Relaxed structures: Pmc21 InGaN2(100) [wurtzite (11-20)] on Amm2 BaTiO3(100)

1 cell of InGaN2(100) on 2 of BaTiO3(100), with [001] along [010]; the film is strained by +4.0% and −2.8% in the plane and +0.1% along its normal. The learned potential PET-MAD placed the film on the substrate, for up to three pairs of terminations. DFT then relaxed up to 6 Å on each side of the interface, with the rest of the substrate held and the rest of the film rigid, and the same atoms of each slab alone.

The interface (10 Ba, 14 Ga, 14 In, 28 N, 30 O and 10 Ti atoms), relaxed in r2SCAN+rVV10:
106
Lattice="-4.0028 4.0134 0 -4.024 -4.0134 0 0 0 56" pbc="T T F"
O -5.97 -1.949 7.314
O -1.956 -1.949 7.314
Ba -8.022 -0.003 7.361
Ba -4.009 -0.003 7.361
O -3.953 -1.967 9.22
O -5.979 0.068 9.22
O -1.966 0.068 9.22
Ti -6.043 1.973 9.206
O -3.942 2.046 9.22
Ti -2.029 1.973 9.206
O -5.971 -1.951 11.249
O -1.958 -1.951 11.249
Ba -8.021 0.003 11.257
Ba -4.007 0.003 11.257
O -3.937 -1.958 13.219
Ti -2.053 -2.048 13.219
O -5.971 0.081 13.219
O -1.958 0.081 13.219
Ti -2.043 1.965 13.219
O -3.927 2.055 13.219
Ba -4.019 -4.008 15.205
O -5.97 -1.952 15.205
O -1.957 -1.952 15.205
Ba -4.008 0.005 15.205
O -3.937 -1.958 17.19
Ti -2.053 -2.048 17.19
O -5.971 0.081 17.19
O -1.958 0.081 17.19
Ti -2.043 1.965 17.19
O -3.927 2.055 17.19
Ba -4.019 -4.008 19.176
O -5.97 -1.952 19.176
O -1.957 -1.952 19.176
Ba -4.008 0.005 19.176
O -3.932 -1.94 21.14
O -5.989 0.08 21.135
Ti -2.074 -2.055 21.168
O -1.952 0.088 21.178
Ti -2.045 1.979 21.172
O -3.918 2.052 21.181
Ba -4.054 -3.979 23.099
Ba -4.012 0.061 23.098
O -5.896 -1.928 23.155
O -6.003 1.962 23.162
O -2.263 -0.076 25.06
O -3.863 2.324 25.062
Ti -2.117 -1.911 25.209
Ti -6.056 -1.839 25.212
O -3.899 -2.435 25.342
O -5.529 -0.056 25.347
In -0.545 0.086 26.9
In -4.03 0.613 26.898
N -2.113 1.6 27.11
N -5.54 2.186 27.108
N -4.12 -0.682 28.588
N -7.275 0.174 28.589
Ga -2.648 -1.998 28.66
Ga -5.963 -1.301 28.661
In -0.605 0.079 30.269
In -4.021 0.674 30.268
N -2.119 1.672 30.317
N -5.609 2.192 30.316
Ga -2.667 -1.991 31.954
Ga -5.972 -1.278 31.954
N -4.129 -0.649 31.953
N -7.308 0.185 31.955
In -0.618 0.089 33.627
In -4.027 0.683 33.625
N -2.13 1.689 33.626
N -5.629 2.201 33.626
Ga -2.667 -1.991 35.298
Ga -5.972 -1.278 35.298
N -4.129 -0.649 35.297
N -7.308 0.185 35.298
In -0.618 0.089 36.97
In -4.027 0.683 36.969
N -2.13 1.689 36.969
N -5.629 2.201 36.97
Ga -2.667 -1.991 38.641
Ga -5.972 -1.278 38.641
N -4.129 -0.649 38.64
N -7.308 0.185 38.641
In -0.618 0.089 40.313
In -4.027 0.683 40.312
N -2.13 1.689 40.312
N -5.629 2.201 40.313
Ga -2.667 -1.991 41.984
Ga -5.972 -1.278 41.984
N -4.129 -0.649 41.984
N -7.308 0.185 41.985
In -0.618 0.089 43.657
In -4.027 0.683 43.655
N -2.13 1.689 43.656
N -5.629 2.201 43.657
Ga -2.686 -1.995 45.293
Ga -5.967 -1.263 45.293
N -4.124 -0.629 45.34
N -7.329 0.178 45.34
N -2.104 1.675 46.965
N -5.616 2.178 46.965
In -0.626 0.04 47.068
In -3.984 0.694 47.067
Ga -2.897 -2.08 48.387
Ga -5.881 -1.054 48.387
N -4.085 -0.701 48.693
N -7.258 0.137 48.693

The strained slab of Pmc21 InGaN2(100) [wurtzite (11-20)] alone (14 Ga, 14 In and 28 N atoms), relaxed in r2SCAN+rVV10:
56
Lattice="-4.0028 4.0134 0 -4.024 -4.0134 0 0 0 35.84" pbc="T T F"
N -2.12 1.682 7.074
N -5.618 2.196 7.074
In -0.793 0.097 7.157
In -4.037 0.865 7.157
Ga -2.664 -1.985 8.684
Ga -5.973 -1.282 8.684
N -4.133 -0.65 8.663
N -7.304 0.191 8.663
In -0.617 0.093 10.372
In -4.031 0.689 10.371
N -2.127 1.696 10.386
N -5.631 2.203 10.386
Ga -2.672 -1.984 12.039
Ga -5.976 -1.271 12.039
N -4.134 -0.642 12.038
N -7.313 0.192 12.039
In -0.623 0.096 13.711
In -4.032 0.69 13.71
N -2.135 1.697 13.71
N -5.633 2.208 13.711
Ga -2.672 -1.984 15.383
Ga -5.976 -1.271 15.382
N -4.134 -0.642 15.382
N -7.313 0.192 15.383
In -0.623 0.096 17.055
In -4.032 0.69 17.053
N -2.135 1.697 17.054
N -5.633 2.208 17.055
Ga -2.672 -1.984 18.726
Ga -5.976 -1.271 18.726
N -4.134 -0.642 18.725
N -7.313 0.192 18.726
In -0.623 0.096 20.398
In -4.032 0.69 20.397
N -2.135 1.697 20.397
N -5.633 2.208 20.398
Ga -2.672 -1.984 22.069
Ga -5.976 -1.271 22.069
N -4.134 -0.642 22.068
N -7.313 0.192 22.07
In -0.623 0.096 23.742
In -4.032 0.69 23.74
N -2.135 1.697 23.741
N -5.633 2.208 23.741
Ga -2.691 -1.988 25.378
Ga -5.972 -1.256 25.378
N -4.129 -0.622 25.425
N -7.334 0.185 25.425
N -2.109 1.682 27.049
N -5.62 2.185 27.05
In -0.631 0.047 27.153
In -3.989 0.701 27.152
Ga -2.901 -2.073 28.472
Ga -5.886 -1.047 28.472
N -4.09 -0.694 28.778
N -7.263 0.144 28.778

The interface (10 Ba, 14 Ga, 14 In, 28 N, 30 O and 10 Ti atoms), relaxed in r2SCAN+rVV10:
106
Lattice="-4.0028 4.0134 0 -4.024 -4.0134 0 0 0 56" pbc="T T F"
O -5.97 -1.949 7.321
O -1.956 -1.949 7.321
Ba -8.022 -0.003 7.368
Ba -4.009 -0.003 7.368
O -3.953 -1.967 9.227
O -5.979 0.068 9.227
O -1.966 0.068 9.227
Ti -6.043 1.973 9.213
O -3.942 2.046 9.227
Ti -2.029 1.973 9.213
O -5.971 -1.951 11.256
O -1.958 -1.951 11.256
Ba -8.021 0.003 11.264
Ba -4.007 0.003 11.264
O -3.937 -1.958 13.226
Ti -2.053 -2.048 13.226
O -5.971 0.081 13.226
O -1.958 0.081 13.226
Ti -2.043 1.965 13.226
O -3.927 2.055 13.226
Ba -4.019 -4.008 15.211
O -5.97 -1.952 15.211
O -1.957 -1.952 15.211
Ba -4.008 0.005 15.211
O -3.937 -1.958 17.197
Ti -2.053 -2.048 17.197
O -5.971 0.081 17.197
O -1.958 0.081 17.197
Ti -2.043 1.965 17.197
O -3.927 2.055 17.197
Ba -4.019 -4.008 19.183
O -5.97 -1.952 19.183
O -1.957 -1.952 19.183
Ba -4.008 0.005 19.183
O -3.931 -1.945 21.137
O -5.982 0.077 21.126
Ti -2.082 -2.066 21.164
O -1.961 0.092 21.207
Ti -2.053 1.981 21.178
O -3.921 2.054 21.195
Ba -0.041 0.04 23.132
O -5.886 -1.879 23.165
Ba -4.024 0.056 23.157
O -6.033 1.907 23.164
O -2.059 -0.054 24.948
O -3.85 2.204 24.947
Ti -2.146 -1.891 25.136
Ti -6.102 -1.911 25.175
O -3.907 -2.307 25.359
O -5.501 -0.068 25.579
Ga -4.34 0.758 26.997
N -2.466 1.357 27.039
N -5.539 2.265 27.057
Ga -1.088 0.073 27.151
In -2.992 -1.848 28.601
In -6.403 -1.24 28.605
N -3.95 -3.738 28.669
N -4.494 -0.281 28.651
Ga -1.025 0.089 30.322
Ga -4.316 0.802 30.298
N -2.475 1.431 30.289
N -5.654 2.264 30.29
N -3.993 -3.75 31.964
In -2.985 -1.848 31.964
In -6.394 -1.254 31.963
N -4.497 -0.248 31.963
Ga -1.01 0.085 33.635
Ga -4.315 0.798 33.635
N -2.472 1.427 33.634
N -5.651 2.261 33.635
N -3.993 -3.75 35.307
In -2.985 -1.848 35.308
In -6.394 -1.254 35.306
N -4.497 -0.248 35.306
Ga -1.01 0.085 36.979
Ga -4.315 0.798 36.979
N -2.472 1.427 36.978
N -5.651 2.261 36.979
In -6.394 -1.254 38.65
N -4.497 -0.248 38.65
N -3.993 -3.75 38.651
In -2.985 -1.848 38.651
Ga -1.01 0.085 40.322
Ga -4.315 0.798 40.322
N -2.472 1.427 40.321
N -5.651 2.261 40.322
N -3.993 -3.75 41.994
In -2.985 -1.848 41.994
In -6.394 -1.254 41.993
N -4.497 -0.248 41.993
Ga -1.01 0.085 43.665
Ga -4.315 0.798 43.665
N -2.472 1.427 43.665
N -5.651 2.261 43.666
N -3.995 -3.755 45.327
In -2.982 -1.853 45.326
In -6.392 -1.253 45.324
N -4.489 -0.244 45.326
Ga -1.007 0.08 47.026
Ga -4.307 0.792 47.025
N -2.469 1.425 47.039
N -5.649 2.258 47.038
In -3.175 -1.859 48.528
In -6.387 -1.059 48.528
N -3.984 -3.776 48.643
N -4.469 -0.257 48.64

The strained slab of Pmc21 InGaN2(100) [wurtzite (11-20)] alone (14 Ga, 14 In and 28 N atoms), relaxed in r2SCAN+rVV10:
56
Lattice="-4.0028 4.0134 0 -4.024 -4.0134 0 0 0 35.84" pbc="T T F"
N -2.488 1.364 7.066
N -5.657 2.207 7.066
Ga -1.298 -0.012 7.373
Ga -4.283 1.013 7.372
In -3.046 -1.908 8.689
In -6.407 -1.257 8.688
N -4.024 -3.79 8.794
N -4.523 -0.284 8.794
N -2.517 1.427 10.415
N -5.72 2.236 10.416
Ga -1.078 0.062 10.461
Ga -4.359 0.794 10.46
N -4.039 -3.77 12.1
In -3.031 -1.868 12.1
In -6.441 -1.274 12.098
N -4.543 -0.268 12.099
Ga -1.057 0.065 13.771
Ga -4.361 0.778 13.771
N -2.519 1.407 13.77
N -5.698 2.241 13.771
N -4.039 -3.77 15.443
In -3.031 -1.868 15.443
In -6.441 -1.274 15.442
N -4.543 -0.268 15.442
Ga -1.057 0.065 17.114
Ga -4.361 0.778 17.114
N -2.519 1.407 17.113
N -5.698 2.241 17.115
N -4.039 -3.77 18.786
In -3.031 -1.868 18.787
In -6.441 -1.274 18.785
N -4.543 -0.268 18.786
Ga -1.057 0.065 20.458
Ga -4.361 0.778 20.458
N -2.519 1.407 20.457
N -5.698 2.241 20.458
N -4.039 -3.77 22.13
In -3.031 -1.868 22.13
In -6.441 -1.274 22.129
N -4.543 -0.268 22.129
Ga -1.057 0.065 23.801
Ga -4.361 0.778 23.801
N -2.519 1.407 23.8
N -5.698 2.241 23.801
N -4.042 -3.775 25.463
In -3.029 -1.873 25.461
In -6.438 -1.273 25.46
N -4.535 -0.264 25.462
Ga -1.054 0.06 27.162
Ga -4.354 0.772 27.16
N -2.516 1.405 27.174
N -5.695 2.238 27.174
In -3.222 -1.879 28.664
In -6.434 -1.079 28.663
N -4.03 -3.796 28.778
N -4.516 -0.277 28.775

The interface (10 Ba, 14 Ga, 14 In, 28 N, 30 O and 10 Ti atoms), relaxed in r2SCAN+rVV10:
106
Lattice="-4.0028 4.0134 0 -4.024 -4.0134 0 0 0 56" pbc="T T F"
O -3.867 -1.916 7.059
O -5.926 0.146 7.061
O -1.912 0.146 7.061
O -3.857 2.097 7.059
Ti -6.071 1.95 7.18
Ti -2.057 1.95 7.18
Ba -8.018 0.006 8.977
Ba -4.005 0.006 8.977
O -5.963 -1.945 9.059
O -5.952 2.068 9.059
O -3.916 -1.949 11.045
O -5.96 0.1 11.046
O -1.947 0.1 11.046
O -3.906 2.064 11.045
Ti -2.073 -2.066 11.062
Ti -2.062 1.947 11.062
Ba -4.019 -4.008 13.027
O -5.97 -1.952 13.027
O -1.957 -1.952 13.027
Ba -4.008 0.005 13.027
O -3.937 -1.958 15.012
Ti -2.053 -2.048 15.012
O -5.971 0.081 15.012
O -1.958 0.081 15.012
Ti -2.043 1.965 15.012
O -3.927 2.055 15.012
Ba -4.019 -4.008 16.998
O -5.97 -1.952 16.998
O -1.957 -1.952 16.998
Ba -4.008 0.005 16.998
O -3.937 -1.958 18.984
Ti -2.053 -2.048 18.984
O -5.971 0.081 18.984
O -1.958 0.081 18.984
Ti -2.043 1.965 18.984
O -3.927 2.055 18.984
Ba -4.022 -4.008 20.953
O -5.965 -1.949 20.964
Ba -4.007 0.01 20.954
O -5.962 2.057 20.967
O -5.981 0.079 22.948
O -1.976 0.084 22.937
O -3.921 2.067 22.94
Ti -2.067 -2.052 22.97
O -3.937 -1.955 22.951
Ti -2.041 1.979 22.966
Ba -0.031 -0.013 24.84
Ba -3.971 0.059 24.834
O -5.956 -1.977 24.947
O -5.952 2.03 24.95
In -2.38 -2.17 27.221
In -5.798 -1.577 27.222
N -3.874 -0.683 27.333
N -7.28 -0.078 27.332
N -1.84 1.031 28.825
N -4.977 1.907 28.824
Ga -0.331 -0.264 28.897
Ga -3.684 0.395 28.897
In -2.328 -2.208 30.524
In -5.757 -1.627 30.523
N -3.855 -0.623 30.579
N -7.338 -0.096 30.579
Ga -0.375 -0.271 32.212
Ga -3.679 0.442 32.212
N -1.837 1.072 32.211
N -5.016 1.905 32.212
In -2.349 -2.204 33.884
In -5.759 -1.61 33.883
N -3.861 -0.604 33.883
N -7.36 -0.092 33.884
Ga -0.375 -0.271 35.555
Ga -3.679 0.442 35.555
N -1.837 1.072 35.554
N -5.016 1.905 35.555
In -2.349 -2.204 37.227
In -5.759 -1.61 37.226
N -3.861 -0.604 37.226
N -7.36 -0.092 37.227
Ga -0.375 -0.271 38.898
Ga -3.679 0.442 38.898
N -1.837 1.072 38.897
N -5.016 1.905 38.899
In -2.349 -2.204 40.571
In -5.759 -1.61 40.569
N -3.861 -0.604 40.57
N -7.36 -0.092 40.57
Ga -0.375 -0.271 42.242
Ga -3.679 0.442 42.242
N -1.837 1.072 42.241
N -5.016 1.905 42.242
In -2.349 -2.204 43.914
In -5.759 -1.61 43.913
N -3.861 -0.604 43.913
N -7.36 -0.092 43.914
Ga -0.393 -0.275 45.551
Ga -3.675 0.457 45.55
N -1.832 1.091 45.598
N -5.037 1.899 45.598
N -3.836 -0.618 47.222
N -7.347 -0.115 47.223
In -2.357 -2.253 47.326
In -5.716 -1.599 47.325
Ga -0.604 -0.36 48.644
Ga -3.589 0.666 48.644
N -1.793 1.019 48.95
N -4.966 1.857 48.951
